Relaxed point defects in ZnAsBa2GaO3 (P21/c)

Each is one defect in a periodic cell, named by the atoms that it adds and removes. Nearby atoms may have rearranged, and its site needn't be the most stable one. Unless it was free, the lattice is the bulk crystal's, which may come from another functional.

Ba in place of one O atom (As16Ba33Ga16O47Zn16, charge +2), loosely relaxed in r2SCAN:
128
Lattice="0 11.8206 0 0.2863 5.9103 -11.618 -17.0798 0 -0.1116" pbc="T T T"
Zn -16.748 10.303 -11.705
Zn 0.222 7.306 -11.605
O -4.724 10.137 -11.624
Zn 0.261 13.26 -11.589
O -4.705 16.06 -11.623
Ba -12.795 10.043 -11.419
O -11.738 16.628 -11.341
Ga -11.263 6.283 -10.412
Ga -11.074 12.218 -10.406
Ba -9.514 9.013 -10.269
O -7.044 9.04 -10.258
As -15.287 11.779 -10.254
Ba -9.653 15.049 -10.266
O -7.061 15.051 -10.269
As -15.54 5.676 -10.196
Ba -2.993 5.998 -10.249
Ba -6.756 6.11 -10.212
O -9.408 6.241 -10.204
As -1.216 8.856 -10.173
Ba -2.99 11.892 -10.236
Ba -6.711 12.06 -10.213
O -9.207 12.402 -10.184
As -1.291 14.707 -10.176
Ba -13.462 14.857 -10.204
Ga -5.19 9.18 -10.08
Ga -5.209 15.116 -10.078
Ba -14.214 8.226 -9.527
O -4.749 7.697 -9.134
O -4.769 13.624 -9.144
O -11.88 7.046 -8.823
Zn -16.845 13.237 -8.82
O -11.665 13.167 -8.802
O -4.803 4.643 -8.714
Zn 0.166 10.33 -8.655
O -4.807 10.53 -8.703
Zn -0.041 7.227 -8.61
O -12.142 9.835 -8.64
Zn 0.111 16.086 -8.612
O -11.826 15.969 -8.336
Ga -11.413 8.513 -7.62
O -9.568 8.762 -7.509
Ga -11.322 14.466 -7.454
Ba -9.755 5.72 -7.396
O -7.152 5.737 -7.359
Ba -13.594 11.736 -7.381
Ba -9.735 11.662 -7.415
Ba -6.855 8.658 -7.296
Ba -3.073 8.753 -7.322
O -7.166 11.599 -7.332
As -1.328 11.798 -7.286
Ba -6.86 14.583 -7.316
Ba -3.091 14.638 -7.327
As -15.394 14.676 -7.313
Ba -13.608 5.633 -7.168
Ga -5.291 5.597 -7.175
As -1.463 5.774 -7.243
Ga -5.308 11.486 -7.167
O -9.474 14.663 -7.225
As -15.672 8.806 -7.106
O -4.86 7.08 -6.217
O -4.869 12.976 -6.23
O -11.849 7.612 -6.022
O -11.868 13.559 -5.897
O -4.883 4.236 -5.815
Zn 0.106 4.349 -5.829
O -4.878 10.133 -5.815
Zn 0.136 13.273 -5.781
Zn -0.108 7.308 -5.725
Zn 0.029 10.408 -5.678
O -11.865 10.703 -5.632
O -11.975 4.757 -5.29
Ga -11.405 6.338 -4.633
Ga -11.42 12.16 -4.623
O -7.218 3.148 -4.466
Ba -9.785 3.182 -4.512
As -15.597 5.905 -4.491
O -9.56 6.184 -4.467
Ba -13.66 9.09 -4.509
Ba -9.83 9.128 -4.542
O -7.231 9.071 -4.483
As -1.389 2.955 -4.369
Ba -3.171 6.002 -4.394
Ba -6.924 6.124 -4.409
As -15.469 11.851 -4.406
Ba -3.158 11.925 -4.431
O -9.573 12.034 -4.425
Ba -6.932 12.03 -4.4
Ba -13.732 3.036 -4.309
Ga -5.367 3.27 -4.284
As -1.504 8.905 -4.332
Ga -5.374 9.18 -4.275
O -4.912 1.795 -3.329
O -4.953 7.697 -3.312
O -11.926 7.318 -3.125
O -11.946 13.134 -3.073
Zn 0.057 1.466 -2.885
Zn 0.051 4.397 -2.874
O -4.965 4.621 -2.905
Zn -0.03 7.418 -2.913
Zn 0.042 10.378 -2.912
O -4.959 10.537 -2.914
O -11.964 10.16 -2.698
O -12.036 4.187 -2.108
Ba -13.997 6.291 -1.882
Ga -11.35 2.524 -1.766
Ga -11.489 8.689 -1.738
O -9.538 2.68 -1.621
O -7.294 5.731 -1.551
Ba -9.849 5.902 -1.636
O -9.623 8.755 -1.626
Ba -9.84 11.595 -1.594
Ba -6.95 2.748 -1.518
As -15.545 2.876 -1.469
Ba -3.191 2.85 -1.527
As -1.434 5.858 -1.458
Ba -6.985 8.689 -1.491
Ba -3.224 8.739 -1.505
As -15.624 8.903 -1.542
O -7.271 11.624 -1.535
Ba -13.778 11.726 -1.47
As -1.501 11.79 -1.496
Ga -5.44 5.591 -1.373
Ga -5.413 11.504 -1.372
O -4.964 1.165 -0.426
O -4.974 7.062 -0.423
O -12 7.709 -0.256
O -11.93 1.791 -0.099
Zn -0.154 10.25 -0.018

Ba in place of one O atom (As16Ba33Ga16O47Zn16, charge +4), loosely relaxed in r2SCAN:
128
Lattice="0 11.8206 0 0.2863 5.9103 -11.618 -17.0798 0 -0.1116" pbc="T T T"
O -4.778 10.12 -11.62
O -4.728 16.051 -11.613
O -11.695 10.79 -11.301
O -11.43 16.783 -11.109
Ba -9.942 6.859 -10.777
Ga -11.389 12.346 -10.442
Ba -2.836 5.979 -10.252
Ba -9.647 14.906 -10.284
As -15.064 5.862 -10.172
Ba -6.497 6.14 -10.187
As -1.112 8.806 -10.191
O -7.125 8.905 -10.238
Ba -13.532 9.021 -10.238
As -15.358 11.766 -10.247
Ba -2.949 11.9 -10.235
Ba -6.688 12.137 -10.22
O -9.483 12.327 -10.243
Ba -13.896 14.565 -10.213
As -1.129 14.807 -10.181
O -7.068 14.999 -10.216
Ga -5.258 9.19 -10.073
Ga -5.194 15.107 -10.066
Ba -9.582 9.842 -9.991
Ga -12.545 5.563 -9.757
O -4.69 7.714 -9.179
O -4.738 13.615 -9.152
O -11.704 7.028 -8.855
Zn -16.768 7.393 -8.764
Zn -16.831 10.301 -8.784
O -11.891 13.169 -8.846
O -4.773 4.65 -8.714
O -4.872 10.553 -8.743
Zn 0.197 13.227 -8.67
Zn -16.752 16.181 -8.741
O -12.171 16.034 -8.451
O -11.785 9.977 -8.412
Ga -11.402 8.446 -7.519
Ga -11.555 14.554 -7.523
O -7.187 5.697 -7.401
O -9.522 8.5 -7.442
O -7.237 11.63 -7.403
O -9.691 14.742 -7.409
As -1.202 5.868 -7.312
Ba -6.881 8.611 -7.289
Ba -3.057 8.744 -7.338
As -15.359 8.826 -7.295
Ba -13.671 11.664 -7.316
As -1.311 11.747 -7.28
Ba -6.905 14.588 -7.295
Ba -3.052 14.644 -7.322
As -15.377 14.678 -7.271
Ga -5.367 11.477 -7.189
Ba -9.858 11.804 -7.244
Ga -5.32 5.553 -7.15
Ba -9.831 5.676 -7.141
Ba -13.882 5.854 -6.978
O -4.864 7.048 -6.239
O -4.911 12.959 -6.246
O -11.933 13.529 -5.996
O -11.865 7.544 -5.929
Zn -16.907 10.323 -5.895
O -4.923 4.194 -5.821
Zn 0.122 7.401 -5.756
O -4.947 10.125 -5.829
Zn 0.122 13.253 -5.781
Zn 0.135 4.378 -5.746
O -11.936 4.709 -5.539
O -11.909 10.65 -5.53
Ga -11.543 12.183 -4.659
Ba -9.885 8.94 -4.589
O -9.626 12.097 -4.569
Ba -9.893 3.125 -4.472
Ga -11.505 6.144 -4.506
As -1.406 2.946 -4.373
Ba -13.75 3.028 -4.379
O -7.266 3.13 -4.446
Ba -3.129 6 -4.442
O -9.626 6.078 -4.434
Ba -6.931 6.099 -4.356
As -1.396 8.894 -4.376
Ba -13.715 8.978 -4.38
O -7.283 9.046 -4.434
As -15.435 11.823 -4.433
Ba -3.135 11.904 -4.432
Ba -6.895 12.043 -4.446
Ga -5.401 3.261 -4.259
As -15.552 5.911 -4.328
Ga -5.415 9.173 -4.278
O -4.943 1.77 -3.328
O -4.94 7.7 -3.332
O -11.9 13.116 -3.09
O -11.962 7.169 -3.021
Zn -16.946 10.313 -3.035
Zn -16.972 13.285 -3.047
Zn 0.038 4.375 -2.857
O -4.977 4.624 -2.917
Zn -0.017 7.377 -2.867
O -5.012 10.543 -2.919
O -11.823 4.173 -2.677
O -12.012 10.034 -2.58
Ba -9.84 11.431 -2.096
Ga -11.524 2.668 -1.701
Ga -11.533 8.53 -1.705
Ba -9.901 5.761 -1.598
O -9.671 8.635 -1.556
As -15.516 8.777 -1.561
Ba -7.032 2.728 -1.471
Ba -3.212 2.817 -1.521
As -15.495 2.918 -1.549
O -7.313 5.699 -1.517
Ba -13.788 5.781 -1.508
As -1.502 5.841 -1.471
Ba -7.001 8.652 -1.497
Ba -3.208 8.742 -1.526
Ba -13.729 11.752 -1.513
Ga -5.446 5.567 -1.367
Ga -5.456 11.483 -1.373
O -7.34 11.62 -1.436
As -1.323 11.77 -1.441
O -9.688 2.536 -1.277
O -4.96 1.122 -0.421
O -4.996 7.05 -0.417
Zn -16.985 1.506 -0.163
O -12.223 1.834 -0.241
Zn -16.981 10.248 -0.164
Zn -17.051 4.399 -0.145
O -12.113 7.743 -0.121
Zn -0.025 7.315 -0.028

Ba in place of one O atom (As16Ba33Ga16O47Zn16, charge -2), relaxed in r2SCAN:
128
Lattice="0 11.8206 0 0.2863 5.9103 -11.618 -17.0798 0 -0.1116" pbc="T T T"
Zn -16.758 13.315 -11.696
Zn 0.174 16.164 -11.587
O -4.71 10.174 -11.527
O -4.636 15.915 -11.416
Ga -14.48 6.298 -10.989
Ga -11.329 11.9 -10.363
Ga -5.097 14.48 -10.392
Ba -11.295 5.968 -10.263
Ba -13.413 9.133 -10.321
As -15.305 11.856 -10.253
O -9.406 11.899 -10.287
Ba -9.619 14.613 -10.343
O -6.983 14.644 -10.323
Ba -13.494 14.758 -10.288
Ba -6.393 5.842 -10.25
Ba -2.895 5.849 -10.171
As -1.155 8.845 -10.206
O -7.043 8.993 -10.209
Ba -9.733 9.124 -10.238
Ba -6.853 11.837 -10.131
Ba -2.889 11.765 -10.14
As -1.352 14.635 -10.141
Ga -5.189 9.11 -10.033
As -16.022 5.415 -9.613
O -4.69 7.624 -9.123
O -11.712 10.607 -9.036
O -11.656 13.308 -8.957
O -4.766 13.392 -8.968
Zn -16.807 10.326 -8.822
Zn 0.204 13.179 -8.659
O -12.03 7.668 -8.577
O -4.794 10.439 -8.648
O -4.788 4.64 -8.455
Zn 0.029 7.417 -8.544
O -11.895 16.078 -8.488
Zn -0.219 15.774 -8.224
Ga -11.315 14.6 -7.573
O -9.501 8.669 -7.386
As -15.412 8.851 -7.359
O -7.139 11.612 -7.361
Ba -9.834 11.703 -7.386
Ba -13.533 11.785 -7.371
Ba -6.819 14.673 -7.378
O -9.439 14.772 -7.441
Ba -6.897 8.631 -7.286
Ba -3.065 8.712 -7.287
As -1.338 11.733 -7.267
Ba -13.598 5.889 -7.219
Ga -11.387 8.67 -7.197
Ga -5.271 11.53 -7.19
As -15.459 14.61 -7.185
Ba -3.172 14.659 -7.245
O -7.15 5.751 -7.145
As -1.466 5.844 -7.096
Ga -5.274 5.626 -6.998
Ba -9.794 5.79 -7.045
O -11.779 10.16 -6.202
O -4.87 7.131 -6.052
O -4.888 12.964 -6.116
O -11.788 13.534 -6.143
Zn -16.934 10.282 -5.906
O -11.757 7.4 -5.755
Zn 0.131 7.4 -5.787
O -4.854 10.136 -5.811
Zn 0.124 4.407 -5.666
Zn 0.096 13.217 -5.719
O -4.903 4.226 -5.598
O -11.828 4.675 -5.62
O -9.712 11.923 -4.563
Ga -11.694 12.017 -4.647
Ba -7.067 11.964 -4.571
Ba -13.556 3.033 -4.48
Ba -9.874 3.065 -4.473
As -15.473 5.991 -4.453
Ba -13.56 8.961 -4.467
Ba -3.049 11.859 -4.456
Ba -9.862 8.94 -4.406
O -7.19 9.041 -4.438
As -15.552 11.767 -4.433
O -7.211 3.003 -4.306
As -1.439 2.968 -4.311
Ga -11.475 5.993 -4.313
O -9.549 6.019 -4.336
Ba -3.144 5.997 -4.277
Ba -6.936 6.086 -4.261
As -1.41 8.859 -4.349
Ga -5.33 9.152 -4.286
Ga -5.387 3.188 -4.125
O -4.917 1.648 -3.156
O -4.918 7.74 -3.184
Zn -16.987 1.482 -3.018
O -11.674 1.78 -3.007
Zn -16.979 4.51 -3.031
O -11.898 7.341 -2.969
Zn -16.99 7.429 -2.986
Zn -16.988 10.348 -2.987
O -11.856 4.535 -2.913
O -11.715 10.074 -2.921
O -4.936 10.574 -2.93
O -4.96 4.566 -2.747
Ba -13.427 11.857 -2.033
Ga -5.394 12.035 -1.852
Ba -9.929 11.87 -1.84
As -15.496 3.052 -1.672
O -7.263 11.877 -1.747
Ga -11.467 3.137 -1.598
Ba -13.714 5.953 -1.573
Ga -11.475 8.767 -1.557
O -9.569 3.157 -1.497
Ba -9.857 5.929 -1.529
O -9.558 8.702 -1.504
As -15.538 8.907 -1.497
Ba -6.975 8.892 -1.523
Ba -3.18 8.879 -1.483
Ba -7.105 2.91 -1.38
Ba -3.122 2.873 -1.41
O -7.208 5.833 -1.444
As -1.439 5.915 -1.423
As -1.42 11.824 -1.441
Ga -5.388 5.655 -1.238
O -4.917 1.123 -0.358
O -11.851 1.83 -0.307
Zn -16.952 1.548 -0.208
O -4.953 7.156 -0.211
O -11.883 10.072 -0.247
Zn -16.991 4.436 -0.133
O -11.881 4.578 -0.147
O -11.936 7.353 -0.115

Ba in place of one As atom (As15Ba33Ga16O48Zn16, charge +1), loosely relaxed in r2SCAN:
128
Lattice="0 11.8206 0 0.2863 5.9103 -11.618 -17.0798 0 -0.1116" pbc="T T T"
Zn -16.703 10.253 -11.691
O -4.745 10.097 -11.619
O -11.688 13.719 -11.646
O -4.753 16.025 -11.638
Zn -16.718 16.46 -11.63
O -11.559 10.883 -11.389
O -12.79 17.086 -10.859
O -9.636 5.959 -10.37
Ga -11.439 6.364 -10.377
Ga -11.179 12.344 -10.387
Ba -2.972 5.951 -10.252
O -7.104 8.998 -10.265
Ba -9.653 9.118 -10.261
As -15.374 11.895 -10.251
Ba -2.958 11.881 -10.254
Ba -6.789 6.096 -10.217
Ba -14.734 6.855 -10.217
As -1.054 8.619 -10.189
Ba -13.251 9.57 -10.217
Ba -6.757 12.028 -10.209
O -9.352 12.169 -10.152
As -1.232 14.818 -10.197
Ba -9.628 15.036 -10.203
O -7.078 14.974 -10.247
Ga -5.244 9.145 -10.084
Ba -13.677 14.795 -10.136
Ga -5.216 15.085 -10.081
O -4.768 13.587 -9.164
O -4.79 7.661 -9.143
Zn -16.744 4.643 -8.88
Zn -16.76 10.244 -8.851
O -11.858 7.285 -8.799
O -11.821 13.085 -8.802
O -4.832 4.62 -8.724
O -4.82 10.507 -8.736
Zn 0.163 13.348 -8.713
Zn -0.071 7.148 -8.383
O -11.822 15.931 -8.393
O -11.738 10.121 -8.303
Ga -11.363 14.439 -7.48
O -7.19 5.687 -7.388
Ga -11.367 8.557 -7.445
As -15.37 8.699 -7.398
O -7.175 11.574 -7.368
As -1.27 11.69 -7.358
Ba -3.054 14.619 -7.362
Ba -9.809 5.713 -7.346
O -9.504 8.603 -7.322
Ba -6.889 8.629 -7.288
Ba -3.095 8.69 -7.329
Ba -9.761 11.657 -7.338
O -9.505 14.567 -7.304
Ba -6.868 14.553 -7.304
As -15.435 14.74 -7.323
Ga -5.32 5.566 -7.173
Ba -13.584 5.716 -7.173
Ga -5.323 11.452 -7.195
Ba -13.674 11.749 -7.197
As -1.543 5.744 -7.114
O -4.877 12.946 -6.273
O -4.919 7.048 -6.203
O -11.855 7.608 -5.89
O -11.864 13.509 -5.919
O -4.92 4.194 -5.824
Zn 0.108 4.367 -5.825
O -4.913 10.096 -5.831
Zn 0.14 10.244 -5.83
Zn 0.113 13.256 -5.848
Zn 0.045 7.299 -5.748
O -11.914 4.762 -5.458
O -11.963 10.657 -5.409
Ga -11.432 12.163 -4.565
Ba -9.862 3.165 -4.462
Ga -11.433 6.252 -4.542
O -7.257 9.033 -4.461
Ba -9.847 9.078 -4.451
As -15.548 11.788 -4.469
Ba -3.16 11.871 -4.531
As -1.403 2.932 -4.399
Ba -13.73 3.041 -4.378
O -7.256 3.119 -4.45
As -15.502 5.882 -4.436
Ba -3.174 5.979 -4.359
O -9.585 6.11 -4.388
Ba -6.951 6.092 -4.39
As -1.391 8.822 -4.384
Ba -13.74 8.937 -4.403
O -9.578 12.02 -4.408
Ba -6.931 12.002 -4.409
Ga -5.397 3.243 -4.282
Ga -5.399 9.152 -4.276
O -4.934 1.755 -3.355
O -4.958 7.678 -3.313
Zn -16.997 4.352 -3.008
O -11.936 7.216 -2.995
Zn -17.004 7.339 -2.98
O -11.921 13.115 -3.021
Zn -0.047 13.222 -2.972
O -4.999 4.586 -2.901
Zn 0.022 10.279 -2.878
O -4.997 10.515 -2.933
O -12.024 4.151 -2.579
O -11.947 10.096 -2.435
Ga -11.511 2.663 -1.687
Ga -11.456 8.542 -1.663
Ba -13.838 11.699 -1.692
As -1.7 11.669 -1.696
Ba -9.888 5.714 -1.583
Ba -13.814 5.865 -1.56
Ba -9.862 11.694 -1.607
Ba -7.005 2.734 -1.508
As -15.547 2.799 -1.477
O -9.649 2.77 -1.525
Ba -3.223 2.79 -1.545
O -7.304 5.689 -1.517
Ba -6.992 8.642 -1.494
O -9.609 8.663 -1.516
Ba -3.195 8.709 -1.512
As -15.574 8.849 -1.521
O -7.3 11.624 -1.545
Ga -5.449 5.553 -1.357
As -1.41 5.783 -1.433
Ga -5.43 11.483 -1.387
O -5.016 1.137 -0.409
O -4.973 7.028 -0.422
Zn -0.288 1.221 -0.328
O -12.008 1.844 -0.083
Zn -0.051 7.446 -0.004

Ba in place of one As atom (As15Ba33Ga16O48Zn16, charge +3), loosely relaxed in r2SCAN:
128
Lattice="0 11.8206 0 0.2863 5.9103 -11.618 -17.0798 0 -0.1116" pbc="T T T"
Zn -16.711 10.411 -11.713
O -11.689 13.65 -11.654
O -4.807 10.084 -11.633
O -4.743 16.012 -11.627
O -11.629 10.807 -11.355
Zn 0.231 16.087 -11.427
O -13.119 5.473 -10.677
O -9.756 5.875 -10.405
Ga -11.545 6.336 -10.352
Ga -11.199 12.271 -10.373
Ba -2.989 5.961 -10.257
O -7.136 8.956 -10.267
Ba -9.687 9.083 -10.259
Ba -3.046 11.825 -10.255
O -7.073 14.96 -10.252
Ba -6.814 6.064 -10.209
Ba -15.201 6.716 -10.187
As -1.245 8.863 -10.211
Ba -13.285 9.382 -10.196
As -15.339 11.913 -10.248
Ba -6.784 12.002 -10.201
O -9.37 12.083 -10.166
As -1.442 14.615 -10.215
Ba -9.613 14.977 -10.21
Ga -5.282 9.114 -10.094
Ba -13.633 14.796 -10.142
Ga -5.212 15.052 -10.079
O -4.803 7.634 -9.162
O -4.804 13.556 -9.132
Zn -16.758 10.397 -8.851
Zn 0.195 16.084 -8.917
O -11.829 7.309 -8.776
O -11.797 13.08 -8.807
O -4.817 4.604 -8.735
O -4.87 10.469 -8.717
Zn 0.116 13.292 -8.715
O -11.809 15.922 -8.429
O -11.76 10.117 -8.314
Zn -0.314 7.761 -8.238
Ga -11.34 14.434 -7.498
Ba -9.799 5.712 -7.382
O -7.199 5.688 -7.413
Ga -11.358 8.584 -7.414
As -15.324 8.736 -7.425
As -15.424 14.742 -7.372
As -1.256 5.752 -7.345
O -9.501 8.637 -7.28
Ba -6.913 8.638 -7.29
Ba -3.227 8.726 -7.305
Ba -9.751 11.636 -7.337
O -7.169 11.606 -7.338
As -1.294 11.691 -7.316
Ba -6.867 14.529 -7.306
O -9.491 14.57 -7.31
Ba -3.089 14.611 -7.348
Ga -5.343 5.549 -7.204
Ba -13.504 5.723 -7.206
Ga -5.321 11.471 -7.188
Ba -13.614 11.752 -7.244
O -4.887 7.019 -6.244
O -4.824 12.933 -6.243
Zn -16.845 4.395 -5.912
O -11.874 7.615 -5.884
Zn -16.924 10.289 -5.922
Zn 0.123 13.262 -5.875
O -11.862 13.518 -5.936
O -4.903 4.198 -5.843
Zn -16.891 7.313 -5.82
O -4.915 10.12 -5.804
O -11.897 4.765 -5.488
O -11.947 10.648 -5.402
Ga -11.418 6.253 -4.556
Ga -11.412 12.175 -4.592
O -7.252 3.135 -4.457
Ba -9.843 3.171 -4.474
Ba -3.156 5.973 -4.462
As -15.47 11.808 -4.503
As -1.348 2.945 -4.41
Ba -13.69 3.042 -4.396
As -15.417 5.9 -4.397
O -9.575 6.111 -4.404
Ba -6.949 6.104 -4.397
As -1.341 8.833 -4.397
O -7.245 9.04 -4.438
Ba -9.829 9.078 -4.431
Ba -3.139 11.886 -4.446
O -9.564 12.038 -4.418
Ba -6.933 12.012 -4.397
Ga -5.402 3.263 -4.297
Ba -13.688 8.966 -4.348
Ga -5.396 9.172 -4.256
O -4.924 1.774 -3.375
O -4.907 7.674 -3.359
Zn -16.983 13.24 -3.135
Zn -16.987 4.399 -3.039
O -11.934 7.202 -3.008
Zn -16.996 7.352 -2.971
Zn -16.951 10.298 -3.025
O -11.925 13.107 -3.043
O -4.97 4.614 -2.931
O -4.954 10.525 -2.913
O -12.034 4.135 -2.59
O -11.963 10.073 -2.342
Ga -11.506 2.649 -1.701
Ga -11.434 8.489 -1.657
Ba -13.778 11.723 -1.682
Ba -3.34 2.832 -1.595
Ba -9.889 5.682 -1.576
O -7.313 5.683 -1.556
Ba -9.861 11.68 -1.6
Ba -7.042 2.725 -1.522
O -9.654 2.756 -1.509
As -1.441 5.792 -1.509
Ba -13.764 5.866 -1.514
O -9.599 8.628 -1.503
Ba -7.01 8.628 -1.487
Ba -3.228 8.696 -1.545
As -15.57 8.863 -1.481
O -7.307 11.608 -1.526
As -1.421 11.661 -1.452
As -15.512 2.851 -1.441
Ga -5.468 5.553 -1.381
Ga -5.451 11.456 -1.363
Zn -0.492 1.809 -0.481
O -4.999 1.124 -0.433
O -4.985 7.02 -0.439
O -12.034 1.763 -0.14
Zn -0.104 7.377 -0.03

Ba in place of one As atom (As15Ba33Ga16O48Zn16, charge +5), loosely relaxed in r2SCAN:
128
Lattice="0 11.8206 0 0.2863 5.9103 -11.618 -17.0798 0 -0.1116" pbc="T T T"
Zn -16.691 10.432 -11.711
O -11.674 13.52 -11.674
O -4.785 10.116 -11.621
O -4.735 16.036 -11.627
O -11.727 10.661 -11.306
O -13.298 5.608 -10.522
O -9.823 5.727 -10.435
Ga -11.236 12.126 -10.357
Ba -15.682 6 -10.25
Ba -3.05 6.015 -10.264
Ga -11.579 6.268 -10.329
Ba -9.716 9.049 -10.259
O -7.134 8.97 -10.26
Ba -3.048 11.896 -10.26
Ba -6.856 6.079 -10.217
As -1.232 8.915 -10.207
Ba -13.385 9.077 -10.197
As -15.226 11.854 -10.243
O -9.4 11.959 -10.187
Ba -6.8 11.998 -10.202
Ba -13.482 14.739 -10.178
As -1.236 14.792 -10.196
Ba -9.602 14.88 -10.238
O -7.076 14.955 -10.25
Ga -5.286 9.145 -10.089
Ga -5.228 15.087 -10.083
O -4.793 7.663 -9.167
O -4.75 13.597 -9.166
O -11.684 7.28 -8.759
Zn -16.746 10.43 -8.842
O -11.77 13.067 -8.827
Zn -16.81 13.209 -8.84
O -4.82 4.628 -8.736
O -4.843 10.507 -8.727
O -11.819 15.896 -8.46
Zn -0.229 7.857 -8.274
O -11.815 10.07 -8.348
Zn -0.18 15.833 -8.301
Ga -11.328 14.428 -7.5
Ba -9.779 5.692 -7.378
O -7.192 5.722 -7.424
Ga -11.326 8.594 -7.402
As -15.31 8.738 -7.414
O -7.167 11.637 -7.364
As -15.351 14.822 -7.39
Ba -13.458 5.787 -7.253
As -1.277 5.905 -7.297
Ba -6.911 8.655 -7.284
Ba -3.222 8.763 -7.314
Ba -9.737 11.607 -7.34
Ba -13.552 11.706 -7.265
As -1.273 11.77 -7.332
O -9.489 14.584 -7.321
Ba -6.892 14.553 -7.296
Ba -3.172 14.625 -7.321
Ga -5.346 5.577 -7.203
O -9.483 8.71 -7.233
Ga -5.33 11.479 -7.189
O -4.863 7.043 -6.252
O -4.831 12.95 -6.256
Zn -16.914 10.33 -5.96
O -11.867 13.515 -5.951
O -11.865 7.621 -5.884
Zn 0.105 13.302 -5.861
O -4.909 4.226 -5.834
Zn -16.826 4.473 -5.792
Zn -16.838 7.374 -5.796
O -4.901 10.143 -5.81
O -11.883 4.78 -5.504
O -11.925 10.647 -5.388
Ga -11.403 6.261 -4.556
Ga -11.395 12.187 -4.602
Ba -9.83 3.178 -4.472
O -7.25 3.152 -4.452
Ba -3.177 6.008 -4.455
As -15.429 11.86 -4.54
Ba -3.164 11.913 -4.452
As -1.341 2.996 -4.405
Ba -13.636 3.081 -4.406
As -15.39 5.944 -4.357
O -9.567 6.119 -4.388
Ba -6.964 6.12 -4.396
As -1.337 8.885 -4.408
Ba -9.807 9.081 -4.431
O -7.244 9.066 -4.436
Ba -6.947 12.028 -4.397
O -9.553 12.056 -4.43
Ga -5.408 3.288 -4.286
Ba -13.632 8.981 -4.333
Ga -5.403 9.2 -4.267
O -4.904 1.798 -3.382
O -4.908 7.701 -3.373
Zn -16.908 10.361 -3.156
Zn -16.939 13.3 -3.164
O -11.923 13.106 -3.055
Zn -16.984 4.447 -3
O -11.933 7.205 -3.012
O -4.961 4.636 -2.923
Zn 0.051 7.374 -2.888
O -4.943 10.544 -2.914
O -12.003 4.111 -2.585
O -12.033 10.057 -2.229
Ga -11.489 2.621 -1.69
Ba -13.756 11.795 -1.661
Ba -3.342 2.862 -1.59
Ba -9.887 5.655 -1.554
Ga -11.434 8.463 -1.643
Ba -3.311 8.705 -1.578
Ba -9.877 11.645 -1.59
O -9.648 2.74 -1.485
Ba -7.053 2.734 -1.505
As -15.487 2.875 -1.468
O -7.32 5.693 -1.549
Ba -13.699 5.808 -1.489
As -1.424 5.869 -1.473
O -9.602 8.603 -1.502
Ba -7.034 8.645 -1.493
As -15.501 8.897 -1.49
O -7.309 11.613 -1.525
As -1.409 11.802 -1.493
Ga -5.482 5.564 -1.373
Ga -5.461 11.476 -1.368
Zn -0.406 1.925 -0.456
O -4.982 7.041 -0.453
O -4.99 1.145 -0.446
Zn -0.369 9.901 -0.437
O -12.023 1.642 -0.177
Zn -17.033 7.294 -0.112
